Relaxed structures from a DFT study of an adlayer of CH3O on Ru(10-11)

They can include metastable forms and reference structures, such as a clean host or a free molecule. Learned potentials proposed many of the starting structures, and made any amorphous part.

A slab (C6H18O6Ru56), relaxed in rev-vdW-DF2 with the first 28 atoms held:
86
Lattice="9.7555 0 0 -4.8777 9.4871 0 0 0 25" pbc="T T F"
Ru 3.493 0 6
Ru 8.371 1.355 6
Ru 3.493 2.711 6
Ru -1.385 4.066 6
Ru 3.493 5.421 6
Ru -1.385 6.777 6
Ru 3.493 8.132 6
Ru 0.866 0 6.343
Ru 5.743 1.355 6.343
Ru 0.866 2.711 6.343
Ru 5.744 4.066 6.343
Ru 0.866 5.421 6.343
Ru 5.744 6.777 6.343
Ru 0.866 8.132 6.343
Ru 7.241 0 8.058
Ru 2.363 1.355 8.058
Ru 7.241 2.711 8.058
Ru 2.363 4.066 8.058
Ru -2.515 5.421 8.058
Ru 2.363 6.777 8.058
Ru -2.515 8.132 8.058
Ru 4.614 0 8.401
Ru -0.264 1.355 8.401
Ru 4.614 2.711 8.401
Ru -0.264 4.066 8.401
Ru 4.614 5.421 8.401
Ru -0.264 6.777 8.401
Ru 4.614 8.132 8.401
Ru 6.093 1.364 10.111
Ru 6.108 4.072 10.126
Ru 6.1 6.791 10.124
Ru 1.217 8.137 10.134
Ru 1.22 0.013 10.153
Ru 1.24 2.712 10.182
Ru 1.24 5.436 10.181
Ru 3.49 1.383 10.504
Ru 8.36 2.696 10.465
Ru 3.454 4.073 10.489
Ru -1.404 5.434 10.456
Ru 3.495 6.767 10.499
Ru -1.412 8.149 10.483
Ru 3.456 9.477 10.474
Ru 5.054 0.012 12.12
Ru 0.091 1.364 12.142
Ru 0.097 4.066 12.093
Ru 5.063 5.439 12.143
Ru 0.093 6.774 12.132
Ru 5.068 8.13 12.116
Ru 5.053 2.701 12.154
Ru 7.274 4.064 12.412
Ru 2.363 8.15 12.433
Ru 2.385 0.005 12.473
Ru 7.255 1.299 12.504
Ru -2.475 6.855 12.52
Ru 2.368 2.75 12.605
Ru 2.409 5.428 12.58
O 5.648 4.091 13.745
O 8.755 1.054 13.924
O -0.961 6.512 13.933
O 2.426 1.257 14.109
O 2.487 6.981 14.09
O 2.596 4.122 14.183
H 4.551 7.128 14.47
H 4.454 1.169 14.645
H 0.588 4.398 14.742
H -0.399 8.334 14.789
H -1.071 2.887 14.931
C 3.569 7.156 14.995
C 3.448 1.292 15.098
C 8.825 1.806 15.121
C -0.713 7.318 15.078
C 1.588 4.228 15.186
C 5.665 4.161 15.168
H 4.63 4.256 15.526
H 6.257 5.038 15.481
H 3.464 8.136 15.491
H 0.058 1.64 15.583
H 3.417 2.259 15.624
H 6.12 3.241 15.571
H 0.098 6.854 15.665
H -1.629 7.376 15.694
H 3.266 0.478 15.82
H 8.037 1.455 15.813
H 1.564 3.3 15.78
H 1.828 5.078 15.846
H 3.551 6.352 15.751

A slab (C6H18O6Ru56), relaxed in rev-vdW-DF2 with the first 28 atoms held:
86
Lattice="9.7555 0 0 -4.8777 9.4871 0 0 0 25" pbc="T T F"
Ru 3.493 0 6
Ru 8.371 1.355 6
Ru 3.493 2.711 6
Ru -1.385 4.066 6
Ru 3.493 5.421 6
Ru -1.385 6.777 6
Ru 3.493 8.132 6
Ru 0.866 0 6.343
Ru 5.743 1.355 6.343
Ru 0.866 2.711 6.343
Ru 5.744 4.066 6.343
Ru 0.866 5.421 6.343
Ru 5.744 6.777 6.343
Ru 0.866 8.132 6.343
Ru 7.241 0 8.058
Ru 2.363 1.355 8.058
Ru 7.241 2.711 8.058
Ru 2.363 4.066 8.058
Ru -2.515 5.421 8.058
Ru 2.363 6.777 8.058
Ru -2.515 8.132 8.058
Ru 4.614 0 8.401
Ru -0.264 1.355 8.401
Ru 4.614 2.711 8.401
Ru -0.264 4.066 8.401
Ru 4.614 5.421 8.401
Ru -0.264 6.777 8.401
Ru 4.614 8.132 8.401
Ru 1.2 0.021 10.142
Ru 6.088 1.366 10.114
Ru 6.085 4.055 10.135
Ru 1.217 5.418 10.148
Ru 1.222 8.149 10.141
Ru 1.214 2.712 10.154
Ru 6.101 6.78 10.157
Ru 3.448 1.367 10.49
Ru 8.322 2.72 10.492
Ru 3.472 4.045 10.493
Ru -1.4 5.447 10.484
Ru 3.486 6.785 10.469
Ru -1.383 8.146 10.496
Ru 3.461 9.478 10.504
Ru 5.006 0.027 12.137
Ru 0.108 4.064 12.096
Ru 4.959 5.402 12.116
Ru 0.123 6.785 12.119
Ru 5.015 8.124 12.127
Ru 0.087 1.389 12.154
Ru 5.04 2.732 12.16
Ru 2.35 0.031 12.424
Ru 7.238 4.113 12.433
Ru 2.375 8.098 12.419
Ru 7.276 1.36 12.546
Ru 2.365 2.682 12.463
Ru 2.39 5.438 12.537
Ru -2.502 6.783 12.554
O 5.536 1.297 13.779
O 1.335 6.827 13.842
O -3.522 8.258 13.844
O 8.852 1.326 13.994
O 2.331 3.979 14.092
O -2.108 5.345 14.087
H -0.732 3.35 14.545
H 4.317 3.796 14.711
C -0.702 2.329 14.978
C 3.301 3.943 15.126
H 5.794 5.489 15.055
C 5.412 1.115 15.182
C 0.932 6.708 15.207
C -3.915 8.447 15.206
C 6.863 5.3 15.267
H -4.507 9.37 15.269
H 4.355 0.914 15.426
H 0.289 2.184 15.445
H 0.571 5.683 15.387
H 0.118 7.424 15.405
H 6.038 0.265 15.5
H 5.225 7.595 15.531
H 5.742 2.03 15.704
H 6.957 4.303 15.731
H 3.281 4.894 15.689
H 8.27 2.244 15.754
H 3.063 3.112 15.815
H -3.012 8.522 15.834
H 1.794 6.928 15.859
H -2.523 6.056 15.984

A slab (C6H18O6Ru56), relaxed in rev-vdW-DF2 with the first 28 atoms held:
86
Lattice="9.7555 0 0 -4.8777 9.4871 0 0 0 25" pbc="T T F"
Ru 3.493 0 6
Ru 8.371 1.355 6
Ru 3.493 2.711 6
Ru -1.385 4.066 6
Ru 3.493 5.421 6
Ru -1.385 6.777 6
Ru 3.493 8.132 6
Ru 0.866 0 6.343
Ru 5.743 1.355 6.343
Ru 0.866 2.711 6.343
Ru 5.744 4.066 6.343
Ru 0.866 5.421 6.343
Ru 5.744 6.777 6.343
Ru 0.866 8.132 6.343
Ru 7.241 0 8.058
Ru 2.363 1.355 8.058
Ru 7.241 2.711 8.058
Ru 2.363 4.066 8.058
Ru -2.515 5.421 8.058
Ru 2.363 6.777 8.058
Ru -2.515 8.132 8.058
Ru 4.614 0 8.401
Ru -0.264 1.355 8.401
Ru 4.614 2.711 8.401
Ru -0.264 4.066 8.401
Ru 4.614 5.421 8.401
Ru -0.264 6.777 8.401
Ru 4.614 8.132 8.401
Ru 6.1 1.354 10.118
Ru 6.1 4.071 10.126
Ru 1.218 5.444 10.147
Ru 6.09 6.799 10.136
Ru 1.215 8.136 10.117
Ru 1.218 0.004 10.165
Ru 1.233 2.703 10.182
Ru 3.487 1.371 10.505
Ru 8.355 2.706 10.46
Ru 3.448 4.061 10.48
Ru -1.425 5.446 10.465
Ru 3.487 6.765 10.508
Ru -1.421 8.144 10.498
Ru 3.46 9.477 10.478
Ru 5.1 0 12.132
Ru 0.098 1.381 12.134
Ru 0.093 4.07 12.078
Ru 5.054 5.426 12.131
Ru 5.045 2.695 12.152
Ru 0.16 6.781 12.17
Ru 5.045 8.124 12.174
Ru 7.266 4.07 12.405
Ru 2.379 5.41 12.439
Ru 2.394 0.013 12.481
Ru 7.245 1.336 12.523
Ru -2.453 6.854 12.517
Ru 2.367 8.086 12.525
Ru 2.373 2.748 12.608
O 5.645 4.079 13.747
O 8.755 1.298 13.898
O -0.961 6.495 13.947
O 3.903 8.163 13.901
O 2.413 1.266 14.128
O 2.606 4.253 14.14
H 4.424 1.198 14.718
H 0.646 4.606 14.812
H 3.986 6.279 14.793
H -0.485 8.342 14.801
H -1.055 3.139 14.879
C 4.052 7.35 15.049
C 3.406 1.311 15.143
C -0.9 2.06 15.08
C -0.777 7.32 15.09
C 5.664 4.107 15.171
C 1.667 4.426 15.196
H 0.104 1.907 15.51
H 6.082 3.16 15.547
H 4.633 4.23 15.536
H 6.289 4.95 15.51
H 5.037 7.558 15.504
H 3.349 2.278 15.668
H 0.022 6.885 15.717
H -1.714 7.359 15.675
H 8.093 1.71 15.799
H 1.657 3.528 15.838
H 1.976 5.296 15.803
H 3.257 7.603 15.774
H 3.215 0.498 15.863

A slab (C6H18O6Ru56), relaxed in rev-vdW-DF2 with the first 28 atoms held:
86
Lattice="9.7555 0 0 -4.8777 9.4871 0 0 0 25" pbc="T T F"
Ru 3.493 0 6
Ru 8.371 1.355 6
Ru 3.493 2.711 6
Ru -1.385 4.066 6
Ru 3.493 5.421 6
Ru -1.385 6.777 6
Ru 3.493 8.132 6
Ru 0.866 0 6.343
Ru 5.743 1.355 6.343
Ru 0.866 2.711 6.343
Ru 5.744 4.066 6.343
Ru 0.866 5.421 6.343
Ru 5.744 6.777 6.343
Ru 0.866 8.132 6.343
Ru 7.241 0 8.058
Ru 2.363 1.355 8.058
Ru 7.241 2.711 8.058
Ru 2.363 4.066 8.058
Ru -2.515 5.421 8.058
Ru 2.363 6.777 8.058
Ru -2.515 8.132 8.058
Ru 4.614 0 8.401
Ru -0.264 1.355 8.401
Ru 4.614 2.711 8.401
Ru -0.264 4.066 8.401
Ru 4.614 5.421 8.401
Ru -0.264 6.777 8.401
Ru 4.614 8.132 8.401
Ru 6.085 1.353 10.121
Ru 6.099 4.074 10.13
Ru 6.084 6.79 10.119
Ru 1.223 0.008 10.153
Ru 1.225 2.703 10.156
Ru 1.227 5.443 10.156
Ru 1.221 8.139 10.154
Ru 3.489 1.38 10.508
Ru -1.397 2.72 10.469
Ru 3.451 4.071 10.486
Ru -1.397 5.423 10.465
Ru 3.486 6.763 10.511
Ru -1.423 8.156 10.484
Ru 3.455 9.475 10.482
Ru 5.068 0.007 12.129
Ru 0.068 1.335 12.125
Ru 0.112 4.071 12.09
Ru 0.062 6.808 12.124
Ru 5.07 8.136 12.127
Ru 5.036 2.699 12.154
Ru 5.036 5.444 12.157
Ru 7.25 4.073 12.393
Ru 2.381 0.005 12.481
Ru 7.255 1.304 12.514
Ru 2.372 2.736 12.528
Ru 2.375 5.409 12.53
Ru -2.508 6.841 12.519
Ru 2.381 8.138 12.481
O 1.266 4.074 13.826
O 5.687 4.072 13.774
O 8.785 1.531 13.949
O -0.978 6.608 13.946
O 2.436 1.329 14.099
O 2.414 6.823 14.099
H -0.736 8.559 14.642
H 4.253 9.079 14.637
H 4.442 1.358 14.716
H 4.408 6.771 14.753
C 9.005 0.62 15.017
C -0.78 7.522 15.015
C 3.414 1.465 15.117
C 3.371 6.695 15.138
C 0.813 4.071 15.182
C 5.886 4.087 15.184
H 0.116 3.231 15.313
H 0.295 5.021 15.377
H 0.175 0.908 15.547
H 6.44 3.182 15.484
H 6.465 4.984 15.462
H 0.179 7.292 15.512
H 3.317 2.461 15.584
H 3.243 5.713 15.627
H 8.148 0.651 15.714
H 4.91 4.107 15.693
H -1.61 7.429 15.74
H 3.238 0.697 15.891
H 1.676 3.961 15.857
H 3.198 7.486 15.888

A slab (C7H21O7Ru56), relaxed in rev-vdW-DF2 with the first 28 atoms held:
91
Lattice="9.7555 0 0 -4.8777 9.4871 0 0 0 25" pbc="T T F"
Ru 3.493 0 6
Ru 8.371 1.355 6
Ru 3.493 2.711 6
Ru -1.385 4.066 6
Ru 3.493 5.421 6
Ru -1.385 6.777 6
Ru 3.493 8.132 6
Ru 0.866 0 6.343
Ru 5.743 1.355 6.343
Ru 0.866 2.711 6.343
Ru 5.744 4.066 6.343
Ru 0.866 5.421 6.343
Ru 5.744 6.777 6.343
Ru 0.866 8.132 6.343
Ru 7.241 0 8.058
Ru 2.363 1.355 8.058
Ru 7.241 2.711 8.058
Ru 2.363 4.066 8.058
Ru -2.515 5.421 8.058
Ru 2.363 6.777 8.058
Ru -2.515 8.132 8.058
Ru 4.614 0 8.401
Ru -0.264 1.355 8.401
Ru 4.614 2.711 8.401
Ru -0.264 4.066 8.401
Ru 4.614 5.421 8.401
Ru -0.264 6.777 8.401
Ru 4.614 8.132 8.401
Ru 1.221 0.026 10.142
Ru 6.082 1.354 10.124
Ru 6.1 4.07 10.123
Ru 6.115 6.788 10.142
Ru 1.209 8.148 10.142
Ru 1.214 2.707 10.154
Ru 1.217 5.444 10.171
Ru 3.476 1.394 10.503
Ru 8.331 2.687 10.472
Ru 3.446 4.088 10.477
Ru -1.417 5.426 10.463
Ru 3.515 6.787 10.506
Ru -1.412 8.15 10.466
Ru 3.476 9.473 10.503
Ru 5.053 2.715 12.129
Ru 0.096 4.066 12.09
Ru 5.024 5.422 12.136
Ru 0.101 6.764 12.107
Ru 5.074 8.139 12.137
Ru 5.024 0.015 12.153
Ru 0.124 1.389 12.18
Ru 2.369 2.729 12.442
Ru 7.258 4.069 12.403
Ru 2.361 8.128 12.439
Ru 7.279 1.296 12.495
Ru 2.389 0.078 12.569
Ru 2.377 5.421 12.58
Ru -2.457 6.805 12.572
O 5.643 4.12 13.758
O -0.876 6.268 13.883
O -3.477 8.191 13.894
O 4 0.044 13.966
O 8.731 1.159 13.993
O 2.684 3.96 14.098
O 2.27 6.942 14.11
H 4.202 2.035 14.582
H -1.217 3.08 14.81
H 4.225 6.695 14.776
H 0.757 4.1 14.908
C 4.275 1.005 14.973
C 8.647 2.018 15.112
C 3.251 7.077 15.124
C 1.798 3.884 15.205
C 5.633 4.238 15.175
C -0.63 6.718 15.209
H -0.588 7.815 15.257
C -3.576 8.414 15.302
H 5.296 0.835 15.362
H 3.356 8.141 15.394
H 4.591 4.31 15.52
H 6.193 5.142 15.47
H 0.337 6.312 15.541
H -4.321 9.203 15.482
H 1.844 2.868 15.635
H 6.114 3.354 15.624
H 7.772 1.731 15.725
H -0.199 1.914 15.731
H -2.595 8.724 15.682
H 3.553 0.893 15.805
H 5.874 7.487 15.811
H -1.43 6.337 15.869
H 2.108 4.609 15.98
H 2.936 6.51 16.02

A slab (C7H21O7Ru56), relaxed in rev-vdW-DF2 with the first 28 atoms held:
91
Lattice="9.7555 0 0 -4.8777 9.4871 0 0 0 25" pbc="T T F"
Ru 3.493 0 6
Ru 8.371 1.355 6
Ru 3.493 2.711 6
Ru -1.385 4.066 6
Ru 3.493 5.421 6
Ru -1.385 6.777 6
Ru 3.493 8.132 6
Ru 0.866 0 6.343
Ru 5.743 1.355 6.343
Ru 0.866 2.711 6.343
Ru 5.744 4.066 6.343
Ru 0.866 5.421 6.343
Ru 5.744 6.777 6.343
Ru 0.866 8.132 6.343
Ru 7.241 0 8.058
Ru 2.363 1.355 8.058
Ru 7.241 2.711 8.058
Ru 2.363 4.066 8.058
Ru -2.515 5.421 8.058
Ru 2.363 6.777 8.058
Ru -2.515 8.132 8.058
Ru 4.614 0 8.401
Ru -0.264 1.355 8.401
Ru 4.614 2.711 8.401
Ru -0.264 4.066 8.401
Ru 4.614 5.421 8.401
Ru -0.264 6.777 8.401
Ru 4.614 8.132 8.401
Ru 6.09 1.365 10.107
Ru 6.104 4.069 10.12
Ru 6.106 6.779 10.132
Ru 1.213 8.143 10.125
Ru 1.23 0.024 10.162
Ru 1.238 2.714 10.193
Ru 1.219 5.435 10.164
Ru 3.481 1.39 10.505
Ru 8.351 2.693 10.467
Ru 3.452 4.078 10.482
Ru -1.414 5.438 10.462
Ru 3.516 6.781 10.503
Ru -1.416 8.154 10.475
Ru 3.485 9.469 10.488
Ru 5.049 0.008 12.107
Ru 5.06 2.707 12.143
Ru 0.096 4.067 12.091
Ru 5.027 5.412 12.132
Ru 0.089 6.777 12.109
Ru 5.051 8.134 12.126
Ru 0.076 1.389 12.155
Ru 7.259 4.067 12.403
Ru 2.35 8.138 12.417
Ru 2.417 0.02 12.52
Ru 7.252 1.295 12.492
Ru 2.395 2.751 12.579
Ru 2.366 5.44 12.564
Ru -2.456 6.81 12.561
O 5.646 4.137 13.764
O -0.866 6.411 13.926
O -3.493 8.178 13.88
O 8.714 1.152 13.975
O 2.612 1.345 14.125
O 2.274 6.95 14.085
O 2.61 4.125 14.15
H 4.687 1.385 14.464
H 4.256 6.741 14.671
H -1.206 3.075 14.793
H 0.63 4.433 14.784
H -0.685 8.26 14.883
C 3.718 1.457 15.008
C 8.64 2.013 15.096
C 3.284 7.074 15.07
C -0.623 7.179 15.094
C 1.614 4.112 15.171
C 5.679 4.301 15.176
C -3.668 8.458 15.271
H 6.333 5.153 15.431
H 3.357 8.129 15.379
H -4.462 9.21 15.378
H 3.672 2.426 15.529
H 4.657 4.487 15.539
H 0.394 6.959 15.454
H 1.527 3.089 15.569
H 6.079 3.386 15.644
H 7.759 1.737 15.706
H -0.207 1.891 15.713
H -2.734 8.848 15.69
H 3.676 0.649 15.759
H 5.812 7.536 15.804
H -1.357 6.902 15.872
H 1.919 4.792 15.985
H 3.024 6.46 15.952

A slab (C7H21O7Ru56), relaxed in rev-vdW-DF2 with the first 28 atoms held:
91
Lattice="9.7555 0 0 -4.8777 9.4871 0 0 0 25" pbc="T T F"
Ru 3.493 0 6
Ru 8.371 1.355 6
Ru 3.493 2.711 6
Ru -1.385 4.066 6
Ru 3.493 5.421 6
Ru -1.385 6.777 6
Ru 3.493 8.132 6
Ru 0.866 0 6.343
Ru 5.743 1.355 6.343
Ru 0.866 2.711 6.343
Ru 5.744 4.066 6.343
Ru 0.866 5.421 6.343
Ru 5.744 6.777 6.343
Ru 0.866 8.132 6.343
Ru 7.241 0 8.058
Ru 2.363 1.355 8.058
Ru 7.241 2.711 8.058
Ru 2.363 4.066 8.058
Ru -2.515 5.421 8.058
Ru 2.363 6.777 8.058
Ru -2.515 8.132 8.058
Ru 4.614 0 8.401
Ru -0.264 1.355 8.401
Ru 4.614 2.711 8.401
Ru -0.264 4.066 8.401
Ru 4.614 5.421 8.401
Ru -0.264 6.777 8.401
Ru 4.614 8.132 8.401
Ru 1.21 -0.001 10.122
Ru 6.087 1.369 10.136
Ru 6.104 4.083 10.105
Ru 6.11 6.768 10.11
Ru 1.231 2.725 10.184
Ru 1.239 5.429 10.209
Ru 1.235 8.116 10.183
Ru 3.482 1.385 10.487
Ru 8.339 2.699 10.474
Ru 3.459 4.069 10.49
Ru -1.397 5.43 10.472
Ru 3.496 6.758 10.494
Ru -1.403 8.144 10.475
Ru 3.457 9.477 10.457
Ru 4.975 0.019 12.102
Ru 0.113 1.335 12.089
Ru 5.041 2.703 12.146
Ru 0.081 4.047 12.14
Ru 5.101 5.439 12.14
Ru 0.122 6.788 12.149
Ru 5.072 8.13 12.103
Ru 2.352 0.018 12.428
Ru 7.256 1.306 12.407
Ru 7.289 4.049 12.526
Ru -2.483 6.863 12.526
Ru 2.386 2.7 12.58
Ru 2.423 5.423 12.581
Ru 2.438 8.175 12.564
O 5.582 4.046 13.773
O -0.968 7.145 13.914
O -0.969 3.971 13.987
O 7.467 0.118 14.126
O 2.281 1.219 14.119
O 2.721 4.068 14.111
O 2.59 6.839 14.122
H 4.643 6.568 14.471
H -0.212 2.119 14.643
H 4.286 1.414 14.653
H 0.657 9.123 14.779
C -0.945 2.9 14.926
H 7.826 2.418 14.989
C 3.729 6.941 14.976
C 3.312 1.14 15.096
H 1.047 4.814 15.12
C 5.575 4.076 15.195
H 3.901 8 15.23
C 1.63 9.472 15.166
C 1.907 4.153 15.281
C -0.914 6.719 15.265
H -1.13 5.644 15.354
H 3.366 0.109 15.483
H 1.548 3.152 15.549
H 4.539 4.162 15.543
H 6.167 4.938 15.546
H 6.013 3.146 15.59
H 6.366 0.956 15.671
H 0.096 6.921 15.663
H -1.654 7.295 15.85
H 3.089 1.824 15.934
H -0.681 3.302 15.923
H 3.542 6.362 15.896
H 1.992 8.741 15.91
H 2.518 4.546 16.114

A slab (C7H21O7Ru56), relaxed in rev-vdW-DF2 with the first 28 atoms held:
91
Lattice="9.7555 0 0 -4.8777 9.4871 0 0 0 25" pbc="T T F"
Ru 3.493 0 6
Ru 8.371 1.355 6
Ru 3.493 2.711 6
Ru -1.385 4.066 6
Ru 3.493 5.421 6
Ru -1.385 6.777 6
Ru 3.493 8.132 6
Ru 0.866 0 6.343
Ru 5.743 1.355 6.343
Ru 0.866 2.711 6.343
Ru 5.744 4.066 6.343
Ru 0.866 5.421 6.343
Ru 5.744 6.777 6.343
Ru 0.866 8.132 6.343
Ru 7.241 0 8.058
Ru 2.363 1.355 8.058
Ru 7.241 2.711 8.058
Ru 2.363 4.066 8.058
Ru -2.515 5.421 8.058
Ru 2.363 6.777 8.058
Ru -2.515 8.132 8.058
Ru 4.614 0 8.401
Ru -0.264 1.355 8.401
Ru 4.614 2.711 8.401
Ru -0.264 4.066 8.401
Ru 4.614 5.421 8.401
Ru -0.264 6.777 8.401
Ru 4.614 8.132 8.401
Ru 1.232 0.017 10.135
Ru 6.104 4.076 10.107
Ru 6.118 6.764 10.119
Ru 6.093 1.373 10.151
Ru 1.237 2.727 10.187
Ru 1.206 5.427 10.171
Ru 1.211 8.116 10.158
Ru 3.476 1.385 10.494
Ru 8.334 2.701 10.472
Ru 3.454 4.069 10.492
Ru -1.416 5.434 10.486
Ru 3.516 6.767 10.486
Ru -1.416 8.149 10.48
Ru 3.476 9.465 10.46
Ru 4.983 0.012 12.102
Ru 0.117 1.369 12.081
Ru 0.089 4.045 12.137
Ru 5.07 5.423 12.125
Ru 5.052 8.132 12.088
Ru 5.055 2.699 12.153
Ru 0.144 6.782 12.157
Ru 7.264 1.302 12.443
Ru 2.364 0.05 12.528
Ru 7.278 4.058 12.522
Ru 2.388 5.481 12.467
Ru 2.402 8.099 12.454
Ru 2.397 2.727 12.591
Ru -2.461 6.834 12.574
O 5.577 4.13 13.774
O -3.623 8.166 13.849
O -0.884 7.141 13.929
O -0.964 3.972 13.984
O 2.715 4.249 14.063
O 2.717 9.396 14.059
O 2.52 1.333 14.172
H 4.577 1.425 14.534
H -0.105 2.186 14.673
H 7.891 2.355 14.945
C -0.909 2.905 14.924
H 0.923 4.728 15.026
H 0.875 8.976 14.97
C 3.614 1.292 15.072
C 5.592 4.299 15.188
C 1.945 4.398 15.25
C -4.135 8.323 15.174
C 1.916 9.237 15.221
H 4.971 9.211 15.203
C -0.807 6.698 15.272
H 6.271 5.128 15.449
H -1.081 5.636 15.362
H 5.028 7.431 15.435
H 4.574 4.522 15.532
H 3.626 0.315 15.586
H 0.222 6.84 15.642
H 5.947 3.371 15.667
H 6.795 0.686 15.811
H 3.509 2.093 15.825
H 1.902 3.436 15.79
H 2.346 8.429 15.843
H -0.714 3.322 15.932
H 2.435 5.152 15.893
H -1.487 7.31 15.892
H -3.298 8.444 15.879

A slab (C8H24O8Ru56), relaxed in rev-vdW-DF2 with the first 28 atoms held:
96
Lattice="9.7555 0 0 -4.8777 9.4871 0 0 0 25" pbc="T T F"
Ru 3.493 0 6
Ru 8.371 1.355 6
Ru 3.493 2.711 6
Ru -1.385 4.066 6
Ru 3.493 5.421 6
Ru -1.385 6.777 6
Ru 3.493 8.132 6
Ru 0.866 0 6.343
Ru 5.743 1.355 6.343
Ru 0.866 2.711 6.343
Ru 5.744 4.066 6.343
Ru 0.866 5.421 6.343
Ru 5.744 6.777 6.343
Ru 0.866 8.132 6.343
Ru 7.241 0 8.058
Ru 2.363 1.355 8.058
Ru 7.241 2.711 8.058
Ru 2.363 4.066 8.058
Ru -2.515 5.421 8.058
Ru 2.363 6.777 8.058
Ru -2.515 8.132 8.058
Ru 4.614 0 8.401
Ru -0.264 1.355 8.401
Ru 4.614 2.711 8.401
Ru -0.264 4.066 8.401
Ru 4.614 5.421 8.401
Ru -0.264 6.777 8.401
Ru 4.614 8.132 8.401
Ru 6.098 1.369 10.127
Ru 6.098 4.069 10.113
Ru 6.1 6.782 10.13
Ru 1.22 8.134 10.144
Ru 1.221 0.019 10.154
Ru 1.22 2.716 10.175
Ru 1.217 5.433 10.166
Ru 3.498 1.374 10.509
Ru 8.34 2.7 10.456
Ru 3.445 4.073 10.474
Ru -1.427 5.437 10.458
Ru 3.503 6.779 10.505
Ru -1.396 8.165 10.487
Ru 3.476 9.459 10.482
Ru 5.023 0.01 12.129
Ru 0.084 1.393 12.124
Ru 5.024 2.732 12.127
Ru 0.096 4.068 12.08
Ru 5.023 5.407 12.123
Ru 0.082 6.754 12.11
Ru 5.042 8.137 12.12
Ru 7.251 4.059 12.387
Ru 2.388 0.019 12.513
Ru 7.283 1.329 12.541
Ru 2.374 5.423 12.545
Ru -2.472 6.803 12.542
Ru 2.371 8.126 12.488
Ru 2.366 2.742 12.562
O 5.646 4.1 13.761
O 6.295 0.031 13.886
O -0.908 6.258 13.895
O -3.483 8.17 13.882
O 8.827 1.294 13.981
O 2.491 1.351 14.131
O 2.682 4.109 14.118
O 2.423 6.833 14.114
H 4.521 1.713 14.447
H 4.443 6.495 14.498
H -0.874 3.294 14.593
H 0.772 4.552 14.855
C 3.6 1.452 15.002
C -0.902 2.265 15.005
C 3.53 6.869 14.993
H -0.797 8.01 15.017
C -0.716 6.916 15.131
C 1.745 4.158 15.188
C 5.677 4.183 15.176
C 6.468 0.002 15.3
H 3.701 7.904 15.314
C -3.619 8.45 15.276
H -4.372 9.241 15.405
H 7.539 0.084 15.525
H 3.76 0.489 15.514
H 6.274 5.061 15.481
H 0.29 6.675 15.511
H -0.015 2.093 15.638
H 7.955 2.174 15.64
H 1.603 3.145 15.588
H 6.141 3.274 15.592
H 4.649 4.277 15.555
H 1.206 8.543 15.702
H -2.663 8.796 15.685
H 5.939 0.849 15.763
H 3.41 2.224 15.767
H 5.835 7.538 15.811
H 3.323 6.258 15.891
H -1.471 6.565 15.859
H 2.138 4.803 15.992

A slab (C8H24O8Ru56), relaxed in rev-vdW-DF2 with the first 28 atoms held:
96
Lattice="9.7555 0 0 -4.8777 9.4871 0 0 0 25" pbc="T T F"
Ru 3.493 0 6
Ru 8.371 1.355 6
Ru 3.493 2.711 6
Ru -1.385 4.066 6
Ru 3.493 5.421 6
Ru -1.385 6.777 6
Ru 3.493 8.132 6
Ru 0.866 0 6.343
Ru 5.743 1.355 6.343
Ru 0.866 2.711 6.343
Ru 5.744 4.066 6.343
Ru 0.866 5.421 6.343
Ru 5.744 6.777 6.343
Ru 0.866 8.132 6.343
Ru 7.241 0 8.058
Ru 2.363 1.355 8.058
Ru 7.241 2.711 8.058
Ru 2.363 4.066 8.058
Ru -2.515 5.421 8.058
Ru 2.363 6.777 8.058
Ru -2.515 8.132 8.058
Ru 4.614 0 8.401
Ru -0.264 1.355 8.401
Ru 4.614 2.711 8.401
Ru -0.264 4.066 8.401
Ru 4.614 5.421 8.401
Ru -0.264 6.777 8.401
Ru 4.614 8.132 8.401
Ru 1.2 -0.001 10.117
Ru 6.086 1.369 10.133
Ru 6.105 4.082 10.107
Ru 6.11 6.771 10.135
Ru 1.23 2.727 10.175
Ru 1.224 5.428 10.195
Ru 1.226 8.119 10.178
Ru 3.478 1.388 10.473
Ru 8.339 2.695 10.47
Ru 3.459 4.072 10.483
Ru -1.405 5.433 10.479
Ru 3.498 6.77 10.5
Ru -1.417 8.15 10.476
Ru 3.48 9.462 10.479
Ru 4.987 0.015 12.095
Ru 0.111 1.354 12.093
Ru 5.055 2.709 12.133
Ru 0.084 4.038 12.136
Ru 5.068 5.409 12.108
Ru 0.096 6.785 12.129
Ru 5.054 8.128 12.155
Ru 2.389 0.075 12.38
Ru 7.261 1.323 12.404
Ru 7.297 4.039 12.522
Ru 2.408 2.698 12.556
Ru 2.381 5.439 12.581
Ru -2.471 6.887 12.607
Ru 2.391 8.165 12.582
O 5.609 4.111 13.778
O -0.882 7.175 13.948
O -0.96 3.975 13.99
O 5.787 7.444 13.999
O 7.541 0.137 14.115
O 2.463 1.241 14.122
O 2.752 4.057 14.083
O 2.243 6.816 14.141
H 4.533 1.325 14.303
H -0.231 2.104 14.612
C 3.621 1.213 14.932
C -0.925 2.908 14.928
H 7.836 2.46 15.039
H 3.977 6.138 15.084
C 5.64 4.228 15.194
H 1.081 4.654 15.185
C 3.151 6.839 15.242
C -3.756 8.214 15.179
H -2.739 8.617 15.209
H 0.98 8.931 15.154
H -4.463 9.059 15.215
C 6.694 0.153 15.261
C 1.963 4.008 15.272
H -1.101 5.629 15.338
C -0.729 6.661 15.263
H 6.279 1.16 15.42
H 1.641 2.973 15.449
H 3.566 7.843 15.351
H 3.688 0.251 15.469
H 6.131 5.175 15.474
H 0.341 6.681 15.52
H 6.199 3.386 15.631
H 4.612 4.207 15.578
H 3.599 2.033 15.671
H -0.603 3.3 15.912
H -1.274 7.307 15.974
H 2.578 4.34 16.126
H 5.843 7.564 16.061
H 2.596 6.576 16.161
H 2.405 9.37 16.156
